Relaxed structures from a DFT study of the reaction Si-CH3 + CH3OH → Si-OCH3 + CH4 of one molecule with one Si-CH3 bond in organosilicate glass (SiCOH) with two methyl groups to three Si (modelled as Si27C18O45H54)

They can include metastable forms, forms that only their symmetry keeps from distorting, and reference structures, such as a clean host or a free molecule. Many lattices were held, and may come from another functional. Learned potentials proposed many of the starting structures, and made any amorphous part.

A cell of the film with the gas or its products, at a minimum along the reaction's path (19 C, 58 H, 46 O and 27 Si atoms), relaxed in r2SCAN+rVV10:
150
Lattice="12.1381 -0.1756 0.0355 -0.1779 12.2876 0.3125 0.0369 0.3095 12.2571" pbc="T T T"
O 12.072 0.669 0.121
H 10.91 5.149 0.277
Si 0.419 11.671 0.325
C 4.432 10.504 0.394
H 9.354 3.205 0.511
H 3.979 9.509 0.496
C 9.871 2.271 0.738
O 1.954 11.802 0.731
H 5.463 10.446 0.757
H 9.121 1.485 0.88
O 4.244 0.936 1.015
O 7.227 4.446 0.992
Si 10.808 9.182 1.105
Si 5.655 1.683 1.184
H -0.043 4.403 1.165
C 11.469 5.122 1.216
O 4.698 6.675 1.202
Si 0.34 6.803 1.431
H 8.627 10.257 1.395
O 11.757 10.49 1.353
Si 3.437 11.716 1.353
O 6.789 0.596 1.619
H 8.518 8.502 1.587
H 10.389 2.406 1.692
O 11.516 7.894 1.78
C 9.133 9.381 1.811
H 10.748 5.019 2.034
O 5.61 2.86 2.308
Si 6.701 4.072 2.511
O 1.3 6.556 2.719
Si 5.098 6.671 2.765
H 9.156 9.495 2.898
O 3.329 11.318 2.923
O 5.934 5.351 3.144
O 6.01 7.971 3.096
O 6.523 10.542 3.112
H 8.604 2.704 3.277
O 2.325 8.915 3.289
Si 6.954 12.094 3.304
H 11.903 -0.073 3.406
H 12.04 2.309 3.485
H 1.394 3.441 3.483
C 8.084 3.604 3.616
O 8.548 12.18 3.557
H 8.813 4.42 3.68
O 3.757 6.697 3.662
Si 2.279 7.348 3.72
H 11.237 10.53 3.854
Si 6.013 9.297 4.017
Si 3.09 10.155 4.006
C 0.527 3.128 4.076
O 6.316 0.458 4.225
H 12.09 3.851 4.359
H 10.979 6.215 4.351
C 11.228 11.492 4.371
O 4.519 9.608 4.545
H 7.712 3.408 4.626
H 10.895 7.923 4.798
Si 9.529 11.967 4.854
O 1.969 0.968 5.206
C 11.005 6.909 5.197
O 1.75 7.241 5.233
O 6.965 9.111 5.306
O 2.261 10.701 5.27
H 11.835 11.379 5.274
O 9.649 1.092 5.356
Si 1.072 2.251 5.603
Si 5.886 0.307 5.798
H 10.136 6.702 5.831
O 8.937 10.769 5.786
H 10.153 4.087 6.111
Si 0.428 6.927 6.123
Si 2.539 12 6.23
O 4.134 12.277 6.206
H 5.727 2.702 6.264
Si 7.592 10.126 6.436
O 11.945 1.586 6.546
O 2 3.209 6.542
Si 10.332 1.708 6.704
C 6.244 1.852 6.723
H 7.317 2.058 6.745
O 0.587 5.419 6.704
H 3.764 5.668 6.739
O 6.534 11.333 6.728
C 9.849 3.467 6.959
H 8.774 3.597 7.11
H 4.522 9.807 7.189
O 0.437 7.969 7.369
Si 1.726 4.52 7.455
H 4.793 8.088 7.536
H 3.134 8.752 7.535
C 3.315 5.413 7.705
H 8.271 8.175 7.733
H 5.891 1.757 7.755
H 10.367 3.85 7.847
C 4.18 8.966 7.791
O 9.839 0.785 7.939
H 0.863 11.418 7.904
C 1.911 11.733 7.93
C 7.929 9.187 7.971
H 2.135 0.386 8.179
H 4.027 4.789 8.258
H 3.173 6.342 8.264
H 2.482 10.981 8.483
H 7.008 9.114 8.558
H 8.691 9.676 8.586
H 9.977 6.818 8.787
O 1.041 4.076 8.86
Si 0.084 7.98 8.949
O 4.334 9.343 9.16
H 11.158 5.604 9.315
O 11.818 9.339 9.325
C 10.853 6.649 9.424
Si 9.578 0.345 9.471
H 7.247 4.173 9.481
H 7.076 11.887 9.476
H 3.952 8.647 9.716
H 7.319 1.255 9.8
O 1.44 7.579 9.766
C 7.783 0.265 9.855
O 10.051 11.154 9.995
H 6.596 7.612 10.219
H 2.326 1.635 10.292
H 3.548 2.92 10.33
O 10.33 1.403 10.441
Si 1.296 3.857 10.446
C 7.78 4.358 10.421
H 8.233 5.352 10.354
H 8.585 3.62 10.497
H 10.542 6.816 10.461
Si 11.272 10.25 10.526
C 2.589 2.595 10.748
O 12.001 3.293 11.143
O 1.751 5.28 11.096
Si 2.009 6.866 11.098
O 3.603 7.178 11.104
O 0.317 11.38 11.073
H 7.447 12.178 11.186
C 6.378 7.823 11.27
H 6.157 8.891 11.351
O 5.298 5.202 11.556
H 4.48 11.059 11.584
Si 11.102 2.062 11.703
O 10.753 9.287 11.735
H 2.741 2.426 11.817
Si 6.603 4.254 11.827
Si 4.99 6.778 11.866
H 7.284 7.613 11.852
O 6.115 2.703 12.038
O 1.307 7.502 12.406

A cell of the film with the gas or its products, at a minimum along the reaction's path (19 C, 58 H, 46 O and 27 Si atoms), relaxed in r2SCAN+rVV10:
150
Lattice="12.1381 -0.1756 0.0355 -0.1779 12.2876 0.3125 0.0369 0.3095 12.2571" pbc="T T T"
C 4.492 10.434 0.433
O 2.005 11.738 0.465
H 9.313 3.04 0.586
H 4.016 9.453 0.559
O 4.22 0.936 0.836
C 9.929 2.156 0.768
Si 10.706 9.328 0.833
H 5.491 10.388 0.875
H 9.262 1.314 0.987
O 7.166 4.471 0.965
Si 5.602 1.707 1.101
C 11.328 5.214 1.091
O 4.763 6.763 1.071
O 11.763 10.546 1.099
H 11.968 4.331 1.158
H 8.32 8.923 1.171
H 8.67 10.658 1.154
Si 3.428 11.712 1.216
Si 0.16 6.924 1.302
O 11.275 7.992 1.548
C 9.037 9.685 1.494
O 6.712 0.641 1.633
H 10.521 2.348 1.669
H 10.559 5.144 1.869
O 5.478 2.894 2.21
Si 6.574 4.098 2.458
O 1.066 6.716 2.636
H 9.031 9.695 2.587
Si 5.012 6.72 2.658
O 3.208 11.419 2.802
O 5.795 5.377 3.078
O 5.911 8 3.086
O 6.498 10.564 3.071
O 8.654 -0.031 3.248
H 8.487 2.745 3.211
O 2.235 9.008 3.165
Si 6.888 12.123 3.303
O 3.599 6.748 3.434
H 11.485 11.908 3.371
C 7.92 3.598 3.594
Si 2.147 7.44 3.58
H 0.507 1.524 3.832
H 8.616 4.43 3.75
Si 2.993 10.248 3.881
H 10.999 10.312 3.92
H 2.187 2.045 4.015
Si 5.923 9.345 3.973
H 0.878 3.212 4.236
C 11.1 11.357 4.233
O 6.238 0.406 4.257
H 10.958 5.921 4.265
C 1.171 2.17 4.409
O 4.419 9.71 4.445
H 7.511 3.316 4.568
H 10.863 7.651 4.616
Si 9.484 11.986 4.824
H 11.852 11.378 5.027
C 10.983 6.661 5.07
O 1.684 7.317 5.115
O 2.151 10.791 5.139
O 9.757 1.108 5.315
O 6.845 9.16 5.283
H 10.124 6.484 5.725
Si 5.8 0.273 5.831
O 8.822 10.849 5.782
H 10.171 4.107 5.854
Si 0.424 6.75 5.979
Si 1.139 1.821 6.219
O 4.042 12.244 6.203
H 5.575 2.661 6.298
O 0.775 5.21 6.383
Si 7.512 10.14 6.419
Si 2.626 11.527 6.516
O 1.723 0.356 6.597
H 7.229 2.086 6.627
C 6.168 1.838 6.713
Si 10.188 1.825 6.715
C 9.735 3.606 6.722
H 8.657 3.788 6.72
H 3.872 5.46 6.686
O 6.43 11.301 6.806
O 11.79 1.692 6.899
O 2.051 2.951 6.962
H 3.195 8.592 6.989
O 0.338 7.678 7.301
Si 1.763 4.473 7.457
H 8.715 8.372 7.525
H 10.161 4.07 7.619
H 4.574 9.573 7.567
C 3.36 5.369 7.65
C 3.525 9.31 7.75
O 2.699 10.473 7.731
H 5.93 1.748 7.777
O 9.433 1.049 7.925
C 7.967 9.101 7.852
H 3.193 6.377 8.044
H 7.096 8.553 8.218
H 4.027 4.843 8.343
H 3.843 0.893 8.538
H 3.43 8.854 8.738
H 8.398 9.677 8.675
O 0.919 4.423 8.848
H 9.84 6.85 8.791
Si -0.001 7.903 8.863
O 11.821 9.31 9.094
H 4.716 11.789 9.22
C 4.189 0.222 9.326
Si 9.477 0.351 9.384
C 10.703 6.705 9.45
H 7.316 4.146 9.457
H 10.951 5.639 9.453
H 7.042 11.701 9.522
O 10.147 11.252 9.575
O 1.34 7.529 9.706
H 6.362 7.591 9.933
H 2.155 1.8 10.042
H 3.149 11.975 10.04
H 4.672 0.808 10.112
H 7.214 0.923 10.136
H 3.378 3.071 10.187
Si 11.286 10.315 10.224
H 8.21 5.412 10.312
C 7.591 12.284 10.268
O 10.224 1.34 10.428
Si 1.132 3.99 10.401
C 7.806 4.399 10.405
H 8.645 3.71 10.537
H 10.395 6.997 10.46
C 2.423 2.711 10.585
O 0.336 11.418 10.808
O 11.818 3.346 11.004
C 6.238 7.847 10.99
Si 1.9 6.901 11.078
O 3.497 7.132 11.067
H 5.995 8.911 11.057
O 1.565 5.331 11.216
H 7.598 11.716 11.206
O 5.28 5.214 11.475
H 7.204 7.689 11.483
O 10.662 9.444 11.461
Si 11.066 2.043 11.617
H 2.583 2.447 11.633
H 4.625 10.929 11.617
Si 4.931 6.792 11.736
Si 6.591 4.283 11.776
O 6.129 2.719 11.973
O 0.079 1.201 12.114
O 1.201 7.641 12.337
Si 0.498 11.998 12.322
H 10.86 5.491 12.379

A cell of the film after the reaction, with the volatile product taken out (18 C, 54 H, 46 O and 27 Si atoms), relaxed in r2SCAN+rVV10:
145
Lattice="12.1381 -0.1756 0.0355 -0.1779 12.2876 0.3125 0.0369 0.3095 12.2571" pbc="T T T"
H 10.851 5.105 0.171
C 4.458 10.554 0.384
H 9.324 3.124 0.511
H 4.006 9.556 0.452
O 1.957 11.795 0.559
C 9.871 2.196 0.694
H 5.474 10.501 0.785
O 4.183 0.994 0.926
H 9.141 1.395 0.859
Si 10.71 9.274 0.868
O 7.171 4.495 0.958
Si 5.582 1.753 1.144
C 11.378 5.142 1.129
O 4.717 6.747 1.08
O 11.754 10.502 1.147
H 12.034 4.269 1.175
H 8.335 8.826 1.23
H 8.657 10.568 1.212
Si 0.192 6.867 1.305
Si 3.399 11.766 1.273
O 11.302 7.931 1.549
C 9.042 9.6 1.549
H 10.434 2.323 1.624
O 6.705 0.691 1.655
H 10.63 5.055 1.925
O 5.486 2.949 2.244
Si 6.601 4.14 2.464
O 1.122 6.699 2.627
H 9.043 9.611 2.642
Si 5.021 6.747 2.659
O 3.217 11.418 2.853
O 5.91 8.053 3.028
O 5.846 5.432 3.086
O 6.476 10.62 3.081
O 8.695 -0.035 3.202
H 8.518 2.78 3.19
O 2.247 9.011 3.19
Si 6.916 12.166 3.31
H 11.532 11.842 3.401
O 3.632 6.767 3.481
C 7.954 3.629 3.586
Si 2.167 7.44 3.597
H 8.652 4.458 3.747
H 0.473 1.529 3.798
H 2.166 2.027 3.936
Si 3.006 10.239 3.925
Si 5.934 9.369 3.957
H 11.001 10.267 3.967
H 0.877 3.217 4.16
H 10.951 5.931 4.245
O 6.343 0.48 4.299
C 1.16 2.174 4.347
C 11.114 11.316 4.262
O 4.439 9.704 4.472
H 7.553 3.334 4.56
H 10.861 7.666 4.569
Si 9.5 11.993 4.802
C 10.969 6.682 5.04
O 1.672 7.32 5.123
H 11.846 11.339 5.076
O 6.885 9.155 5.243
O 2.175 10.748 5.208
O 9.793 1.131 5.263
H 10.098 6.52 5.684
Si 5.82 0.289 5.838
O 8.795 10.9 5.781
H 10.134 4.136 5.915
Si 0.395 6.768 5.972
O 4.049 12.322 6.099
Si 1.155 1.859 6.163
H 5.742 2.677 6.366
O 0.729 5.229 6.382
Si 7.506 10.142 6.399
Si 2.669 11.586 6.52
O 1.744 0.404 6.565
Si 10.205 1.822 6.681
C 9.688 3.584 6.747
H 8.604 3.726 6.715
H 3.842 5.526 6.655
O 6.378 11.259 6.786
O 11.811 1.742 6.856
C 6.152 1.784 6.85
O 2.074 2.999 6.88
H 7.22 1.925 7.031
H 3.015 8.685 7.102
O 0.295 7.699 7.293
Si 1.754 4.495 7.424
H 8.767 8.408 7.496
C 3.335 5.42 7.62
H 4.553 9.48 7.551
H 10.068 4.025 7.677
H 5.658 1.678 7.823
C 7.983 9.099 7.824
C 3.494 9.368 7.813
O 2.836 10.637 7.811
O 9.482 0.977 7.866
H 3.158 6.42 8.026
H 7.13 8.508 8.166
H 4.012 4.894 8.304
H 8.377 9.677 8.664
O 0.927 4.385 8.821
H 3.409 8.955 8.82
H 9.804 6.88 8.854
Si -0.009 7.876 8.87
O 11.85 9.285 9.146
Si 9.495 0.332 9.35
H 10.925 5.614 9.394
H 7.285 4.161 9.453
C 10.694 6.683 9.459
H 7.037 11.711 9.471
O 10.161 11.226 9.61
O 1.337 7.445 9.678
H 2.136 1.702 9.923
H 3.392 2.947 10.039
H 6.392 7.67 9.988
H 7.228 0.945 10.066
C 7.591 12.294 10.214
H 8.247 5.365 10.322
Si 11.295 10.289 10.267
O 10.227 1.361 10.366
Si 1.179 3.922 10.358
C 7.795 4.371 10.401
C 2.446 2.6 10.47
H 8.601 3.639 10.511
H 10.443 6.923 10.498
O 0.341 11.388 10.865
O 11.871 3.309 10.999
Si 1.923 6.835 11.049
O 3.508 7.143 11.043
C 6.247 7.889 11.05
H 6.002 8.951 11.148
O 1.668 5.246 11.176
H 7.581 11.739 11.16
H 2.643 2.32 11.508
O 5.293 5.239 11.459
O 10.653 9.418 11.494
Si 11.046 2.04 11.587
H 7.203 7.715 11.557
H 4.546 11.13 11.579
Si 4.93 6.809 11.742
Si 6.585 4.292 11.779
O 6.092 2.742 12
O 12.131 0.986 12.179
O 1.199 7.553 12.306
Si 0.466 11.982 12.377

A cell of the film after the reaction, with the volatile product taken out (18 C, 54 H, 46 O and 27 Si atoms), relaxed in r2SCAN+rVV10:
145
Lattice="12.1381 -0.1756 0.0355 -0.1779 12.2876 0.3125 0.0369 0.3095 12.2571" pbc="T T T"
H 3.999 9.597 0.393
C 4.462 10.592 0.376
H 9.289 3.119 0.521
O 1.942 11.782 0.501
C 9.849 2.2 0.708
Si 10.667 9.296 0.839
H 5.456 10.519 0.823
O 4.124 1.026 0.903
H 9.132 1.391 0.884
O 7.127 4.513 0.974
Si 5.522 1.782 1.144
C 11.346 5.147 1.11
O 4.681 6.77 1.081
O 11.734 10.504 1.121
H 12.011 4.283 1.168
H 8.285 8.893 1.209
H 8.642 10.627 1.219
Si 3.369 11.786 1.247
Si 0.144 6.885 1.267
O 11.239 7.937 1.504
C 9.01 9.646 1.535
H 10.416 2.343 1.634
O 6.632 0.714 1.67
H 10.599 5.063 1.908
O 5.421 2.977 2.244
Si 6.543 4.16 2.475
O 1.082 6.74 2.583
H 9.02 9.637 2.628
Si 4.968 6.769 2.662
O 3.169 11.438 2.822
O 5.859 8.072 3.035
O 5.789 5.452 3.095
O 6.442 10.631 3.069
O 8.625 0.01 3.214
H 8.455 2.794 3.203
O 2.194 9.041 3.197
Si 6.849 12.181 3.318
H 11.499 12.05 3.43
O 3.574 6.794 3.473
C 7.887 3.639 3.604
Si 2.108 7.465 3.585
H 1.519 1.114 3.841
H 8.582 4.467 3.779
H 11.002 10.412 3.841
Si 2.962 10.272 3.912
H 0.162 2.239 3.972
Si 5.889 9.392 3.957
H 1.822 2.836 4.102
H 10.891 5.952 4.193
C 11.08 11.432 4.228
O 6.253 0.456 4.312
C 1.158 2.005 4.363
O 4.395 9.746 4.463
H 7.479 3.333 4.572
H 10.781 7.677 4.565
Si 9.447 12.03 4.798
C 10.895 6.681 5.009
O 1.59 7.324 5.098
H 11.795 11.404 5.056
O 6.84 9.179 5.241
O 2.134 10.828 5.178
O 9.705 1.154 5.291
H 10.022 6.492 5.642
O 8.784 10.892 5.753
Si 5.803 0.284 5.878
H 10.181 4.13 5.903
Si 0.319 6.763 5.946
Si 1.124 1.785 6.202
O 4.036 12.302 6.238
O 0.661 5.219 6.343
H 5.651 2.669 6.376
Si 7.497 10.142 6.396
Si 2.646 11.537 6.548
H 3.804 5.433 6.616
O 1.747 0.362 6.684
Si 10.167 1.826 6.702
H 8.651 3.79 6.734
C 6.153 1.811 6.835
C 9.729 3.61 6.752
O 6.4 11.277 6.821
O 11.767 1.65 6.868
H 7.224 2.014 6.906
O 1.994 2.983 6.885
O 0.196 7.678 7.275
Si 1.68 4.494 7.394
H 8.879 8.497 7.482
C 3.262 5.422 7.568
H 10.14 4.053 7.666
O 2.808 10.384 7.664
C 8.001 9.074 7.794
O 9.407 1.029 7.896
H 5.764 1.704 7.854
H 3.083 6.461 7.865
H 7.202 8.371 8.042
H 3.909 4.962 8.323
H 8.276 9.637 8.689
O 0.854 4.402 8.795
H 9.763 6.927 8.931
Si -0.04 7.892 8.856
C 3.268 10.602 8.996
H 4.285 11.021 8.99
O 11.835 9.307 9.128
Si 9.449 0.341 9.359
H 10.882 5.651 9.449
H 7.255 4.201 9.466
C 10.67 6.724 9.511
H 3.286 9.634 9.504
H 2.593 11.275 9.539
H 6.988 11.742 9.475
O 1.328 7.467 9.631
O 10.122 11.242 9.56
H 2.078 1.724 9.879
H 3.342 2.961 9.991
H 6.293 7.766 9.97
H 7.202 0.923 10.16
Si 11.251 10.311 10.235
C 7.556 12.28 10.243
Si 1.128 3.941 10.329
H 8.235 5.38 10.347
O 10.197 1.339 10.395
C 2.397 2.618 10.428
C 7.767 4.393 10.417
H 8.561 3.647 10.521
H 10.453 6.979 10.554
O 0.291 11.421 10.835
O 11.831 3.314 10.988
Si 1.886 6.855 11.014
O 3.469 7.164 11.046
C 6.201 7.926 11.049
O 1.627 5.265 11.138
H 5.979 8.984 11.215
H 7.562 11.67 11.154
H 2.599 2.334 11.464
O 5.262 5.267 11.46
H 7.176 7.711 11.502
O 10.6 9.454 11.464
Si 11.021 2.046 11.597
H 4.608 11.198 11.583
Si 4.893 6.835 11.742
Si 6.55 4.317 11.789
O 6.052 2.768 12.005
O 12.12 1.003 12.188
O 1.134 7.574 12.255
H 10.855 5.402 12.411
Si 0.437 11.994 12.356

A cell of the film after the gas was taken out (18 C, 54 H, 45 O and 27 Si atoms), relaxed in r2SCAN+rVV10:
144
Lattice="12.1381 -0.1756 0.0355 -0.1779 12.2876 0.3125 0.0369 0.3095 12.2571" pbc="T T T"
O 12.092 0.707 0.081
H 10.871 5.197 0.243
C 4.456 10.579 0.32
H 3.998 9.583 0.351
H 9.349 3.21 0.535
H 5.473 10.503 0.717
O 1.945 11.793 0.674
C 9.886 2.286 0.755
H 9.151 1.491 0.924
O 4.2 0.982 0.973
O 7.203 4.468 0.992
Si 10.782 9.22 1.091
Si 5.615 1.716 1.171
H 12.062 4.274 1.159
C 11.436 5.169 1.179
O 4.667 6.652 1.187
O 11.73 10.533 1.322
Si 3.429 11.748 1.298
Si 0.313 6.846 1.397
H 8.614 10.309 1.398
O 6.728 0.621 1.632
H 8.489 8.555 1.575
H 10.427 2.438 1.694
O 11.495 7.937 1.768
C 9.112 9.426 1.805
H 10.719 5.064 2.001
O 5.564 2.891 2.296
Si 6.671 4.09 2.507
O 1.276 6.58 2.679
Si 5.064 6.673 2.748
H 9.139 9.531 2.893
O 3.348 11.328 2.861
O 5.968 7.984 3.053
O 6.518 10.546 3.064
H 8.576 2.712 3.24
O 5.914 5.367 3.151
O 2.343 8.927 3.224
H 11.828 -0.032 3.303
Si 6.913 12.101 3.299
H -0.007 2.48 3.415
H 1.464 3.461 3.495
O 8.507 12.231 3.543
C 8.049 3.596 3.607
O 3.724 6.698 3.65
H 8.773 4.413 3.7
Si 2.254 7.37 3.683
Si 3.094 10.17 3.947
H 11.22 10.566 3.859
Si 6 9.307 3.974
C 0.582 3.139 4.06
O 6.271 0.394 4.253
H -0.016 4.031 4.277
H 10.955 6.251 4.289
C 11.196 11.556 4.322
O 4.516 9.639 4.52
H 7.674 3.366 4.608
H 10.826 7.944 4.778
Si 9.501 12.017 4.828
O 1.979 0.983 5.248
C 10.959 6.923 5.153
O 1.697 7.305 5.188
O 6.975 9.108 5.244
O 2.233 10.725 5.184
H 11.834 11.511 5.209
O 9.635 1.131 5.348
Si 1.088 2.28 5.611
Si 5.856 0.237 5.831
H 10.093 6.679 5.777
O 8.91 10.815 5.755
H 10.152 4.127 6.095
Si 0.384 6.956 6.08
Si 2.509 11.965 6.215
H 5.759 2.639 6.251
O 4.105 12.221 6.268
Si 7.597 10.102 6.392
O 11.938 1.63 6.53
O 2.005 3.243 6.554
O 0.57 5.44 6.633
C 6.24 1.785 6.741
Si 10.326 1.751 6.69
H 3.777 5.668 6.69
H 7.317 1.962 6.785
O 6.501 11.253 6.759
C 9.83 3.506 6.936
H 8.749 3.627 7.056
O 0.369 7.975 7.343
Si 1.713 4.581 7.425
H 8.822 8.378 7.561
C 3.288 5.507 7.657
H 5.858 1.727 7.765
H 10.321 3.895 7.836
H 0.754 11.374 7.803
O 9.842 0.834 7.934
C 8.043 9.091 7.85
C 1.827 11.577 7.87
H 3.124 6.484 8.121
H 7.175 8.526 8.2
H 3.977 4.941 8.296
H 2.302 10.693 8.308
H 1.964 12.416 8.559
H 8.431 9.695 8.676
O 1.018 4.166 8.832
H 9.922 6.799 8.796
Si 0.034 7.979 8.927
H 11.12 5.601 9.318
O 11.763 9.336 9.309
C 10.809 6.645 9.419
H 7.05 11.93 9.404
Si 9.551 0.365 9.451
H 7.276 4.177 9.482
O 1.395 7.585 9.733
C 7.749 0.285 9.809
H 7.291 1.278 9.776
O 10.008 11.165 9.959
H 2.278 1.689 10.227
H 6.513 7.713 10.2
H 3.504 2.972 10.28
Si 1.252 3.907 10.416
C 7.795 4.372 10.428
H 8.242 5.369 10.359
O 10.279 1.397 10.465
H 8.604 3.642 10.521
H 10.513 6.82 10.46
Si 11.226 10.262 10.499
C 2.546 2.641 10.699
O 0.275 11.4 11.033
O 11.95 3.316 11.085
O 1.687 5.314 11.107
Si 1.976 6.898 11.073
O 3.567 7.172 11.095
H 7.404 12.173 11.128
C 6.327 7.864 11.268
H 6.112 8.925 11.427
O 5.3 5.222 11.518
H 4.545 11.198 11.527
Si 11.086 2.082 11.689
O 10.709 9.318 11.723
H 2.703 2.455 11.764
Si 6.598 4.276 11.817
Si 4.952 6.788 11.845
H 7.253 7.626 11.805
O 6.107 2.725 12.03
O 1.27 7.561 12.37
Si 0.439 12.002 12.54

A cell of the film with the gas or its products, at a minimum along the reaction's path (19 C, 58 H, 46 O and 27 Si atoms), relaxed in r2SCAN+rVV10:
150
Lattice="12.579 0.0609 0.2249 0.062 11.8359 0.0011 0.2299 -0.0009 12.4264" pbc="T T T"
Si 2.546 9.103 0.14
O 1.161 9.945 0.072
C 6.844 8.885 0.179
Si 4.351 11.553 0.198
O 12.008 0.207 0.305
H 7.735 8.255 0.262
O 8.264 11.38 0.253
H 3.871 3.493 0.377
H 6.002 8.366 0.647
H 8.765 5.87 0.666
Si 2.247 1.776 0.989
C 11.031 9.457 0.951
Si 7.11 10.509 1.002
Si 12.433 10.636 1.021
O 5.748 11.402 0.989
O 3.215 0.479 1.123
H 11.596 3.096 1.079
H 2.43 4.202 1.119
H 10.402 6.354 1.135
C 3.131 3.362 1.173
H 5.648 4.754 1.282
H 10.106 9.941 1.278
C 9.528 5.776 1.447
H 5.853 6.504 1.353
H 9.823 4.723 1.503
H 11.22 8.592 1.595
H 4.284 5.781 1.745
C 5.363 5.653 1.836
C 2.722 8.336 1.805
H 2.051 7.479 1.931
H 3.743 7.997 2.003
O 1.072 1.638 2.099
H 3.643 3.393 2.138
O 0.206 10.963 2.351
H 8.864 1.845 2.496
O 7.577 10.335 2.548
H 2.461 9.073 2.574
O 8.374 7.868 2.991
Si 0.355 0.564 3.068
Si 8.871 6.326 3.071
O 7.602 5.384 3.494
H 3.971 11.133 3.514
H 5.659 11.68 3.501
C 8.711 1.75 3.578
H 2.652 5.266 3.643
Si 5.977 5.531 3.557
O 11.515 1.277 3.707
Si 8.1 9.316 3.695
H 8.301 0.752 3.756
O 4.117 1.302 3.789
H 10.432 10.075 3.753
H 4.846 1.931 3.873
H 7.97 2.499 3.876
C 4.688 11.813 3.981
H 0.997 5.614 4.182
O 5.387 4.224 4.342
O 9.99 6.172 4.253
O 1.29 0.295 4.36
O 5.596 6.859 4.434
Si 10.298 2.04 4.455
O 10.615 3.643 4.516
C 2.036 5.515 4.513
C 9.639 9.917 4.491
O 6.887 9.138 4.788
H 2.371 6.487 4.89
H 9.499 10.847 5.049
H 4.764 11.559 5.044
O 1.878 2.751 5.161
H 9.986 9.152 5.194
Si 10.22 4.988 5.334
Si 6.329 7.809 5.53
Si 1.571 1.242 5.637
H 6.577 1.864 5.593
Si 2.204 4.212 5.797
O 10.262 1.523 6.006
Si 5.258 3.892 5.953
H 4.98 1.452 6.248
O 8.88 4.739 6.226
O 7.612 7.045 6.176
C 5.795 2.175 6.295
O 11.437 5.414 6.317
O 3.721 4.201 6.41
H 7.315 11.15 6.407
O 0.229 1.208 6.531
O 2.752 0.666 6.573
O 5.281 8.142 6.705
H 12.634 8.207 6.656
H 11.626 9.66 6.696
O 6.255 4.887 6.771
O 1.147 4.434 7.027
Si 7.7 5.605 6.95
Si 11.33 1.678 7.216
H 8.695 10.42 7.242
H 8.423 0.338 7.261
H 6.228 2.125 7.297
C 12.036 8.85 7.31
O 4.085 10.357 7.256
C 7.95 11.221 7.296
Si 12.138 4.65 7.588
O 11.387 3.206 7.742
H 11.197 8.255 7.685
Si 2.91 11.364 7.72
O 1.524 10.565 7.813
Si 4.834 9.092 7.931
O 10.843 0.658 8.364
Si 0.45 9.525 8.442
H 3.997 3.075 8.574
H 2.475 5.51 8.617
C 8.033 5.865 8.738
O 6.118 9.62 8.765
Si 6.933 11.041 8.805
O 5.825 0.448 8.913
H 8.865 6.562 8.882
O 3.85 8.32 8.935
O 3.218 0.176 9.154
C 11.904 5.548 9.166
H 7.151 6.304 9.218
H 12.367 6.537 9.171
H 8.274 4.929 9.252
O 1.23 8.382 9.295
H 10.838 5.652 9.389
C 4.301 2.781 9.583
C 2.674 5.871 9.627
Si 4.522 0.971 9.737
O 12.053 10.442 9.656
Si 11.39 0.101 9.783
H 5.214 3.329 9.839
Si 2.62 7.691 9.799
H 3.686 5.55 9.898
H 12.352 4.962 9.974
H 8.092 2.295 10.086
O 7.823 11.015 10.163
O 12.512 1.148 10.323
H 3.504 3.095 10.265
H 1.98 5.378 10.314
O 10.155 0.059 10.805
C 7.991 1.89 11.099
Si 8.588 0.146 11.178
O 4.762 0.589 11.292
H 6.937 1.944 11.387
O 2.793 8 11.382
H 6.833 9.018 11.546
H 8.557 2.533 11.781
Si 12.737 1.509 11.9
O 1.743 1.723 11.945
H 12.094 3.896 11.95
H 10.69 2.843 12.164
O 4.028 10.09 12.245
C 11.746 2.971 12.42
H 11.112 9.106 12.35
